Relaxed surfaces of In2GeTe (I-42d)

Miller indices refer to the conventional cell with roughly a = 6.3 Å, c = 12.8 Å. A slab's termination, or an adsorbate's site, needn't be the most stable one. Unless it was free, the lattice is the bulk crystal's, which may come from another functional.

A (110) slab (6 Ge, 12 In and 6 Te atoms), relaxed in r2SCAN+rVV10:
24
Lattice="7.7996 0 0 -2.6166 7.3477 0 0 0 25.9756" pbc="T T F"
Ge -1.222 3.448 6.84
Te 3.928 0.082 7.299
In -1.049 5.908 7.762
In 4.264 2.926 8
In 0.026 2.962 9.175
Te 7.729 0.056 9.607
Ge 2.471 3.761 9.688
In 2.371 6.374 9.772
Te 6.403 3.715 11.734
In 3.638 2.672 11.773
Ge 3.824 0.068 11.863
In -1.266 6.619 12.084
In 2.634 6.619 13.891
Ge 7.724 0.068 14.112
In -0.261 2.672 14.202
Te 2.503 3.715 14.241
In -1.528 6.374 16.203
Ge 6.371 3.761 16.287
Te 3.829 0.056 16.368
In 3.926 2.962 16.801
In 0.364 2.926 17.976
In 2.851 5.908 18.213
Te 0.028 0.082 18.676
Ge 2.678 3.448 19.135

A (102) slab (10 Ge, 20 In and 10 Te atoms), relaxed in r2SCAN+rVV10:
40
Lattice="6.3582 0 0 0 18.0053 0 0 0 23.7389" pbc="T T F"
Ge 3.366 11.367 6.839
Ge 3.513 6.805 6.904
Te 3.195 2.251 7.298
Te 3.132 15.742 7.264
In 2.258 9.089 7.601
In 2.014 4.864 7.796
In 1.791 13.157 7.926
In 1.691 17.988 8.091
In 4.567 11.423 9.228
In 4.325 6.841 9.464
Te 6.283 9.028 9.483
Ge 6.193 13.447 9.604
In 4.869 15.686 9.58
Te 6.224 4.518 9.673
In 4.614 2.102 9.845
Ge 6.112 17.978 9.777
In 1.441 0.181 11.798
Ge 3.082 6.785 11.78
Te 3.061 11.271 11.831
In 1.799 4.507 11.869
In 1.441 8.832 11.941
In 1.146 13.509 11.869
Te 3.061 15.748 11.908
Ge 3.082 2.228 11.959
In 4.614 6.911 13.894
Ge 6.112 9.041 13.962
Te 6.224 4.496 14.066
Ge 6.193 13.572 14.134
In 4.869 11.332 14.159
In 4.325 2.173 14.275
Te 6.283 17.991 14.256
In 4.567 15.596 14.511
In 1.691 9.031 15.648
In 1.791 13.861 15.813
In 2.014 4.149 15.943
In 2.258 17.93 16.138
Te 3.195 6.762 16.44
Te 3.132 11.277 16.474
Ge 3.513 2.208 16.835
Ge 3.366 15.652 16.9

A (211) slab (8 Ge, 16 In and 8 Te atoms), relaxed in r2SCAN+rVV10 with the first 13 atoms held:
32
Lattice="7.7996 0 0 0.025 11.9032 0 0 0 24.8497" pbc="T T F"
In 0.133 7.429 10.414
Te 1.308 2.553 10.639
In 6.396 3.478 11.23
Te 0.025 10.205 11.333
In 5.113 11.28 11.558
Ge 6.516 5.954 12.027
In 4.033 6.73 12.129
Ge 5.208 1.704 12.72
In 2.724 2.329 13.19
Te 3.925 9.356 13.414
In 1.213 10.281 14.006
Te 2.617 5.105 14.108
In 7.704 6.18 14.333
Ge 7.654 10.996 6.957
Te 6.845 8.466 7.801
In 5.624 0.46 8.047
Te 5.507 3.348 8.387
In 4.214 8.734 8.786
In 1.172 11.769 9.189
Ge 3.717 11.202 9.315
In 3.106 4.376 9.388
Ge 2.671 6.892 9.841
Ge 1.354 0.869 14.927
In 6.648 1.662 14.94
Ge 7.661 8.557 15.488
Te 6.784 4.237 16.242
In 5.106 9.045 16.184
In 3.172 1.953 16.583
In 4.01 4.868 16.753
Te 5.288 0.021 16.964
In 1.824 7.912 17.031
Ge 4.084 7.288 18.085

A (001) slab (4 Ge, 8 In and 4 Te atoms), relaxed in r2SCAN+rVV10:
16
Lattice="6.3582 0 0 0 6.3582 0 0 0 27.087" pbc="T T F"
Ge 6.01 0.339 8.491
In 1.521 4.972 8.481
Te 3.392 3.012 8.798
In 1.298 1.504 10.334
In 5.124 4.895 10.353
Ge 0.05 3.205 11.896
Te 3.208 0.012 11.997
In 4.829 1.942 13.534
In 1.65 4.416 13.553
Te 0.029 6.346 15.09
Ge 3.229 3.153 15.191
In 1.945 1.463 16.734
In 4.477 4.855 16.753
Te 0.212 3.347 18.289
In 4.7 1.387 18.606
Ge 2.831 6.019 18.596
